Relaxed structures from a DFT study of the ligand transfer F* + SiCl3(CH3) → Cl* + SiFCl2(CH3), which hands Cl to a top Hf atom (originally bonded to 5 F and 3 O) on fluorinated monoclinic HfO2(-111), with 18.3 F per nm²

They can include metastable forms and reference structures, such as a clean host or a free molecule. Learned potentials proposed many of the starting structures, and made any amorphous part.

A slab (1 C, 3 Cl, 48 F, 3 H, 36 Hf, 48 O and 1 Si atoms), relaxed in r2SCAN+rVV10 with the first 48 atoms held:
140
Lattice="11.8704 0 0 -4.9449 11.0328 0 0 0 30" pbc="T T F"
F 9.338 1.95 6.002
F 3.736 5.632 6
F -1.868 9.308 6
F 6.496 1.331 6.55
F 0.893 5.012 6.549
F 7.156 8.689 6.55
F 2.478 2.904 6.79
F 8.741 6.584 6.793
F 3.136 10.257 6.793
F -0.059 2.375 6.91
F 6.208 6.051 6.912
F 0.603 9.726 6.913
F 7.902 3.656 7.112
F 2.297 7.333 7.113
F -3.308 11.009 7.113
F 10.588 0.273 7.436
F 4.982 3.952 7.436
F -0.624 7.63 7.437
O 4.238 0.622 7.831
Hf 9.644 2.478 7.787
O -1.368 4.301 7.831
Hf 4.039 6.155 7.787
O 4.898 7.978 7.832
Hf -1.566 9.832 7.787
Hf 6.326 0.195 8.047
Hf 0.721 3.875 8.045
Hf 6.986 7.552 8.046
Hf 3.796 2.488 8.232
Hf -1.809 6.166 8.234
Hf 4.457 9.844 8.233
F 8.348 0.873 8.5
F 2.743 4.551 8.499
F -2.862 8.229 8.502
Hf 0.484 0.349 8.714
Hf 6.749 4.027 8.713
Hf 1.143 7.705 8.713
F 1.806 2.053 8.871
O 5.873 2.157 8.941
F 8.072 5.729 8.873
O 0.267 5.835 8.941
F 2.467 9.407 8.875
O 6.533 9.512 8.942
O -0.677 2.062 9.205
O 5.588 5.74 9.205
O -0.017 9.419 9.206
O 8.494 3.226 9.455
O 2.889 6.904 9.455
O -2.716 10.583 9.456
O 3.81 2.911 10.17
O -1.794 6.593 10.17
O 4.472 10.267 10.176
O 6.604 0.204 10.485
O 0.995 3.879 10.476
O 7.26 7.559 10.479
O 0.21 0.251 10.817
O 6.477 3.926 10.816
O 0.871 7.607 10.815
Hf 5.502 1.973 11.09
Hf -0.102 5.65 11.088
Hf 6.163 9.327 11.094
O 4.211 0.42 11.269
Hf -0.293 2.312 11.298
O -1.396 4.097 11.261
Hf 5.972 5.988 11.296
O 4.871 7.774 11.274
Hf 0.369 9.666 11.299
O 9.63 1.684 11.537
Hf 8.531 3.472 11.511
O 4.024 5.361 11.53
Hf 2.923 7.146 11.512
O -1.578 9.04 11.537
Hf -2.681 10.827 11.514
Hf 8.346 0.127 11.722
Hf 2.736 3.809 11.714
Hf -2.866 7.486 11.714
O 1.76 1.853 11.987
O 8.023 5.53 11.982
O 2.422 9.201 11.989
O 7.246 1.902 12.344
O 1.636 5.58 12.33
O -3.964 9.259 12.334
O 4.43 2.869 12.635
O -1.174 6.537 12.636
O 5.091 10.216 12.653
O -0.258 2.571 13.35
O 5.995 6.218 13.351
O 0.402 9.911 13.354
O 2.651 0.054 13.605
O 8.917 3.736 13.6
O 3.306 7.392 13.608
O -3.239 7.294 13.849
F 0.168 0.066 13.918
O 2.366 3.625 13.856
F 6.435 3.726 13.937
F 0.827 7.404 13.938
O 3.026 10.965 13.855
Hf 1.487 1.764 14.085
Hf 7.754 5.436 14.082
Hf 2.152 9.107 14.088
F 5.481 1.224 14.301
F -0.112 4.899 14.323
F 6.159 8.552 14.3
Hf 4.441 3.286 14.575
Hf -1.165 6.956 14.575
Hf 5.115 10.637 14.591
Hf 7.52 1.9 14.725
Hf 1.914 5.582 14.761
Hf -3.685 9.251 14.757
O 9.604 1.477 14.92
O -1.591 8.83 14.946
Hf -1.416 3.301 15.039
O 4 5.154 14.977
Hf 4.856 6.975 15.035
Hf -0.75 10.658 15.028
F 3.244 1.832 15.381
F -2.361 5.501 15.381
F 3.919 9.171 15.372
F 0.324 2.107 15.69
F 6.603 5.8 15.691
F 0.995 9.465 15.694
F 8.32 3.366 15.897
F 2.703 7.07 15.912
F -2.863 10.728 15.91
F 5.763 2.872 16.011
F 0.162 6.552 16.019
F 6.525 10.173 15.967
F 7.3 0.741 16.206
F 8.057 8.08 16.239
F 1.743 4.434 16.252
F 4.526 0.153 16.816
F -1.095 3.826 16.821
F 5.171 7.508 16.819
Cl 9.797 0.238 18.049
H 1.504 10.372 18.08
Cl 7.457 2.381 19.031
H 2.444 9.253 19.102
C 1.98 10.24 19.05
Si 8.189 0.506 19.322
H 1.216 10.31 19.826
Cl 8.953 0.399 21.207

A slab (1 C, 3 Cl, 48 F, 3 H, 36 Hf, 48 O and 1 Si atoms), relaxed in r2SCAN+rVV10 with the first 48 atoms held:
140
Lattice="11.8704 0 0 -4.9449 11.0328 0 0 0 30" pbc="T T F"
F 9.338 1.95 6.002
F 3.736 5.632 6
F -1.868 9.308 6
F 6.496 1.331 6.55
F 0.893 5.012 6.549
F 7.156 8.689 6.55
F 2.478 2.904 6.79
F 8.741 6.584 6.793
F 3.136 10.257 6.793
F -0.059 2.375 6.91
F 6.208 6.051 6.912
F 0.603 9.726 6.913
F 7.902 3.656 7.112
F 2.297 7.333 7.113
F -3.308 11.009 7.113
F 10.588 0.273 7.436
F 4.982 3.952 7.436
F -0.624 7.63 7.437
O 4.238 0.622 7.831
Hf 9.644 2.478 7.787
O -1.368 4.301 7.831
Hf 4.039 6.155 7.787
O 4.898 7.978 7.832
Hf -1.566 9.832 7.787
Hf 6.326 0.195 8.047
Hf 0.721 3.875 8.045
Hf 6.986 7.552 8.046
Hf 3.796 2.488 8.232
Hf -1.809 6.166 8.234
Hf 4.457 9.844 8.233
F 8.348 0.873 8.5
F 2.743 4.551 8.499
F -2.862 8.229 8.502
Hf 0.484 0.349 8.714
Hf 6.749 4.027 8.713
Hf 1.143 7.705 8.713
F 1.806 2.053 8.871
O 5.873 2.157 8.941
F 8.072 5.729 8.873
O 0.267 5.835 8.941
F 2.467 9.407 8.875
O 6.533 9.512 8.942
O -0.677 2.062 9.205
O 5.588 5.74 9.205
O -0.017 9.419 9.206
O 8.494 3.226 9.455
O 2.889 6.904 9.455
O -2.716 10.583 9.456
O 3.811 2.912 10.17
O -1.794 6.594 10.17
O 4.472 10.267 10.176
O 6.604 0.204 10.486
O 0.995 3.879 10.476
O 7.26 7.559 10.48
O 0.21 0.251 10.817
O 6.477 3.925 10.816
O 0.871 7.607 10.815
Hf 5.502 1.973 11.09
Hf -0.102 5.65 11.087
Hf 6.163 9.328 11.094
O 4.211 0.42 11.268
Hf -0.293 2.312 11.297
O -1.396 4.097 11.259
Hf 5.972 5.989 11.297
O 4.871 7.775 11.275
Hf 0.369 9.666 11.299
O 9.63 1.684 11.537
Hf 8.531 3.472 11.511
O 4.024 5.361 11.531
Hf 2.923 7.146 11.512
O -1.577 9.04 11.538
Hf -2.68 10.826 11.514
Hf 8.346 0.127 11.723
Hf 2.736 3.809 11.714
Hf -2.866 7.485 11.715
O 1.76 1.853 11.987
O 8.023 5.531 11.983
O 2.423 9.202 11.989
O 7.246 1.901 12.346
O 1.636 5.58 12.33
O -3.963 9.258 12.334
O 4.43 2.869 12.634
O -1.175 6.537 12.636
O 5.092 10.217 12.654
O -0.26 2.569 13.35
O 5.997 6.216 13.352
O 0.403 9.911 13.353
O 2.653 0.056 13.605
O 8.921 3.737 13.597
O 3.305 7.391 13.608
F 0.169 0.064 13.92
O 2.366 3.626 13.855
F 6.434 3.726 13.938
O -3.239 7.292 13.852
F 0.826 7.404 13.938
O 3.027 10.965 13.857
Hf 1.488 1.763 14.084
Hf 7.754 5.433 14.085
Hf 2.152 9.107 14.088
F 5.479 1.224 14.301
F -0.112 4.899 14.323
F 6.16 8.55 14.301
Hf 4.439 3.287 14.574
Hf -1.165 6.956 14.575
Hf 5.114 10.64 14.592
Hf 7.516 1.9 14.729
Hf 1.915 5.583 14.761
Hf -3.686 9.249 14.76
O 9.6 1.479 14.929
O -1.592 8.83 14.947
Hf -1.415 3.302 15.037
O 4 5.155 14.978
Hf 4.857 6.977 15.036
Hf -0.752 10.658 15.028
F 3.242 1.833 15.381
F -2.359 5.501 15.382
F 3.923 9.169 15.37
F 0.325 2.11 15.689
F 6.602 5.804 15.692
F 0.995 9.465 15.694
F 8.306 3.379 15.888
F 2.701 7.074 15.91
F -2.866 10.728 15.909
F 5.758 2.872 16.012
F 0.161 6.554 16.02
F 6.52 10.175 15.968
F 7.295 0.741 16.21
F 8.054 8.082 16.244
F 1.741 4.436 16.252
F 4.522 0.153 16.815
F -1.106 3.816 16.824
F 5.167 7.503 16.823
Cl 9.785 0.172 18.065
H 1.54 10.313 18.071
Cl 7.482 2.366 19.019
C 1.955 10.235 19.075
H 2.383 9.242 19.221
Si 8.184 0.483 19.334
H 1.147 10.381 19.795
Cl 8.941 0.388 21.223

A slab (1 C, 3 Cl, 48 F, 3 H, 36 Hf, 48 O and 1 Si atoms), relaxed in r2SCAN+rVV10 with the first 48 atoms held:
140
Lattice="11.8704 0 0 -4.9449 11.0328 0 0 0 30" pbc="T T F"
F 9.338 1.95 6.002
F 3.736 5.632 6
F -1.868 9.308 6
F 6.496 1.331 6.55
F 0.893 5.012 6.549
F 7.156 8.689 6.55
F 2.478 2.904 6.79
F 8.741 6.584 6.793
F 3.136 10.257 6.793
F -0.059 2.375 6.91
F 6.208 6.051 6.912
F 0.603 9.726 6.913
F 7.902 3.656 7.112
F 2.297 7.333 7.113
F -3.308 11.009 7.113
F 10.588 0.273 7.436
F 4.982 3.952 7.436
F -0.624 7.63 7.437
O 4.238 0.622 7.831
Hf 9.644 2.478 7.787
O -1.368 4.301 7.831
Hf 4.039 6.155 7.787
O 4.898 7.978 7.832
Hf -1.566 9.832 7.787
Hf 6.326 0.195 8.047
Hf 0.721 3.875 8.045
Hf 6.986 7.552 8.046
Hf 3.796 2.488 8.232
Hf -1.809 6.166 8.234
Hf 4.457 9.844 8.233
F 8.348 0.873 8.5
F 2.743 4.551 8.499
F -2.862 8.229 8.502
Hf 0.484 0.349 8.714
Hf 6.749 4.027 8.713
Hf 1.143 7.705 8.713
F 1.806 2.053 8.871
O 5.873 2.157 8.941
F 8.072 5.729 8.873
O 0.267 5.835 8.941
F 2.467 9.407 8.875
O 6.533 9.512 8.942
O -0.677 2.062 9.205
O 5.588 5.74 9.205
O -0.017 9.419 9.206
O 8.494 3.226 9.455
O 2.889 6.904 9.455
O -2.716 10.583 9.456
O 3.811 2.911 10.171
O -1.793 6.593 10.17
O 4.473 10.267 10.175
O 6.604 0.204 10.485
O 0.995 3.879 10.477
O 7.26 7.559 10.478
O 0.21 0.251 10.817
O 6.477 3.926 10.816
O 0.87 7.606 10.815
Hf 5.502 1.973 11.09
Hf -0.101 5.65 11.088
Hf 6.164 9.327 11.093
O 4.211 0.42 11.27
Hf -0.293 2.312 11.298
O -1.397 4.098 11.262
Hf 5.971 5.988 11.295
O 4.871 7.774 11.272
Hf 0.368 9.666 11.298
O 9.631 1.684 11.537
Hf 8.532 3.473 11.512
O 4.024 5.361 11.53
Hf 2.923 7.145 11.512
O -1.578 9.041 11.537
Hf -2.681 10.827 11.514
Hf 8.347 0.127 11.721
Hf 2.736 3.808 11.715
Hf -2.866 7.487 11.713
O 1.76 1.852 11.987
O 8.022 5.532 11.981
O 2.421 9.201 11.986
O 7.246 1.902 12.345
O 1.637 5.579 12.331
O -3.964 9.258 12.332
O 4.431 2.87 12.636
O -1.175 6.537 12.637
O 5.091 10.213 12.651
O -0.256 2.573 13.35
O 5.993 6.217 13.351
O 0.401 9.909 13.353
O 2.649 0.053 13.606
O 8.914 3.739 13.603
O 3.309 7.396 13.608
O -3.24 7.295 13.848
F 0.167 0.065 13.917
O 2.366 3.623 13.858
F 6.437 3.726 13.941
F 0.828 7.401 13.937
O 3.025 10.962 13.851
Hf 1.487 1.763 14.086
Hf 7.752 5.44 14.08
Hf 2.152 9.107 14.084
F 5.482 1.222 14.301
F -0.114 4.898 14.322
F 6.156 8.55 14.301
Hf 4.442 3.284 14.577
Hf -1.165 6.955 14.575
Hf 5.114 10.634 14.589
Hf 7.522 1.897 14.725
Hf 1.912 5.578 14.765
Hf -3.686 9.251 14.759
O 9.606 1.475 14.901
O -1.592 8.828 14.947
Hf -1.416 3.3 15.04
O 4 5.152 14.978
Hf 4.854 6.975 15.037
Hf -0.75 10.656 15.03
F 3.246 1.829 15.382
F -2.365 5.503 15.382
F 3.915 9.175 15.38
F 0.32 2.101 15.69
F 6.602 5.802 15.691
F 0.993 9.456 15.69
F 8.331 3.349 15.908
F 2.706 7.066 15.913
F -2.863 10.727 15.912
F 5.767 2.867 16.012
F 0.166 6.549 16.017
F 6.522 10.171 15.967
F 7.308 0.73 16.2
F 8.055 8.079 16.24
F 1.743 4.428 16.254
F 4.534 0.144 16.817
F -1.082 3.838 16.815
F 5.165 7.507 16.824
Cl 9.856 0.46 18.029
H 1.681 10.137 17.955
H 2.86 9.063 18.754
C 2.233 9.949 18.875
Cl 7.208 2.125 19.134
Si 8.219 0.368 19.289
H 1.517 9.766 19.679
Cl 8.976 0.22 21.173

A slab (1 Cl, 47 F, 36 Hf and 48 O atoms), relaxed in r2SCAN+rVV10 with the first 48 atoms held:
132
Lattice="11.8704 0 0 -4.9449 11.0328 0 0 0 30" pbc="T T F"
F 9.338 1.95 6.002
F 3.736 5.632 6
F -1.868 9.308 6
F 6.496 1.331 6.55
F 0.893 5.012 6.549
F 7.156 8.689 6.55
F 2.478 2.904 6.79
F 8.741 6.584 6.793
F 3.136 10.257 6.793
F -0.059 2.375 6.91
F 6.208 6.051 6.912
F 0.603 9.726 6.913
F 7.902 3.656 7.112
F 2.297 7.333 7.113
F -3.308 11.009 7.113
F 10.588 0.273 7.436
F 4.982 3.952 7.436
F -0.624 7.63 7.437
O 4.238 0.622 7.831
Hf 9.644 2.478 7.787
O -1.368 4.301 7.831
Hf 4.039 6.155 7.787
O 4.898 7.978 7.832
Hf -1.566 9.832 7.787
Hf 6.326 0.195 8.047
Hf 0.721 3.875 8.045
Hf 6.986 7.552 8.046
Hf 3.796 2.488 8.232
Hf -1.809 6.166 8.234
Hf 4.457 9.844 8.233
F 8.348 0.873 8.5
F 2.743 4.551 8.499
F -2.862 8.229 8.502
Hf 0.484 0.349 8.714
Hf 6.749 4.027 8.713
Hf 1.143 7.705 8.713
F 1.806 2.053 8.871
O 5.873 2.157 8.941
F 8.072 5.729 8.873
O 0.267 5.835 8.941
F 2.467 9.407 8.875
O 6.533 9.512 8.942
O -0.677 2.062 9.205
O 5.588 5.74 9.205
O -0.017 9.419 9.206
O 8.494 3.226 9.455
O 2.889 6.904 9.455
O -2.716 10.583 9.456
O 3.811 2.892 10.172
O -1.801 6.603 10.167
O 4.464 10.245 10.203
O 6.617 0.195 10.528
O 0.995 3.871 10.455
O 7.253 7.584 10.491
O 0.216 0.249 10.822
O 6.474 3.909 10.814
O 0.864 7.606 10.809
Hf 5.508 1.964 11.096
Hf -0.112 5.65 11.081
Hf 6.151 9.338 11.134
O -1.394 4.09 11.208
O 4.217 0.413 11.297
Hf -0.307 2.308 11.255
Hf 5.969 5.989 11.289
O 4.874 7.774 11.322
Hf 0.38 9.653 11.317
O 9.616 1.684 11.454
Hf 8.535 3.471 11.497
O 4.017 5.354 11.498
Hf 2.914 7.139 11.506
O -1.586 9.037 11.526
Hf -2.673 10.813 11.52
Hf 2.737 3.819 11.694
Hf -2.87 7.48 11.72
Hf 8.366 0.114 11.79
O 7.991 5.545 11.945
O 1.753 1.867 11.993
O 2.425 9.163 12.023
O 1.618 5.571 12.298
O 7.253 1.894 12.376
O -3.962 9.271 12.379
O 4.435 2.886 12.64
O -1.192 6.513 12.636
O 5.114 10.249 12.735
O -0.294 2.537 13.325
O 5.963 6.115 13.351
O 0.37 9.82 13.37
O 9.061 3.926 13.513
O 2.644 0.079 13.613
O 3.279 7.289 13.607
O 2.377 3.665 13.846
O 8.612 7.24 13.866
O 2.913 10.854 13.902
F 6.468 3.672 13.961
F 0.774 7.328 13.956
F 0.148 0.13 14.113
Hf 1.506 1.792 14.053
Hf 7.749 5.414 14.071
Hf 2.117 9.002 14.143
O 9.404 1.551 14.242
F 6.185 8.445 14.232
F 5.405 1.162 14.259
F -0.123 4.866 14.392
Hf 4.432 3.304 14.576
Hf -1.215 6.891 14.598
Hf 7.392 1.776 14.704
Hf 5.061 10.737 14.699
Hf 1.917 5.594 14.759
Hf -3.742 9.188 14.809
Hf 10.401 3.16 14.897
O -1.638 8.777 14.944
O 3.992 5.154 15.049
Hf 4.87 6.966 15.015
Hf -0.793 10.592 15.025
F 3.971 9.122 15.332
F 3.209 1.877 15.384
F -2.333 5.402 15.498
F 0.512 2.625 15.624
F 6.615 5.777 15.695
F 0.95 9.446 15.721
F 8.347 3.272 15.773
F 2.58 7.203 15.848
F -2.892 10.679 15.929
F 5.759 2.768 15.995
F 6.465 9.931 15.991
F 0.055 6.573 16.086
F 7.454 0.664 16.238
F 8.087 7.974 16.267
F 1.796 4.627 16.37
F 4.513 0.193 16.769
Cl 10.332 1.383 16.802
F 5.098 7.405 16.835

A molecule (1 C, 2 Cl, 1 F, 3 H and 1 Si atoms), relaxed in r2SCAN+rVV10:
8
pbc="F F F"
F 1.753 -0.098 -1.031
Si 0.771 0.119 0.191
Cl 1.34 -1.175 1.654
Cl 1.046 2.025 0.847
C -0.96 -0.172 -0.333
H -1.644 -0.028 0.503
H -1.234 0.521 -1.129
H -1.074 -1.192 -0.702
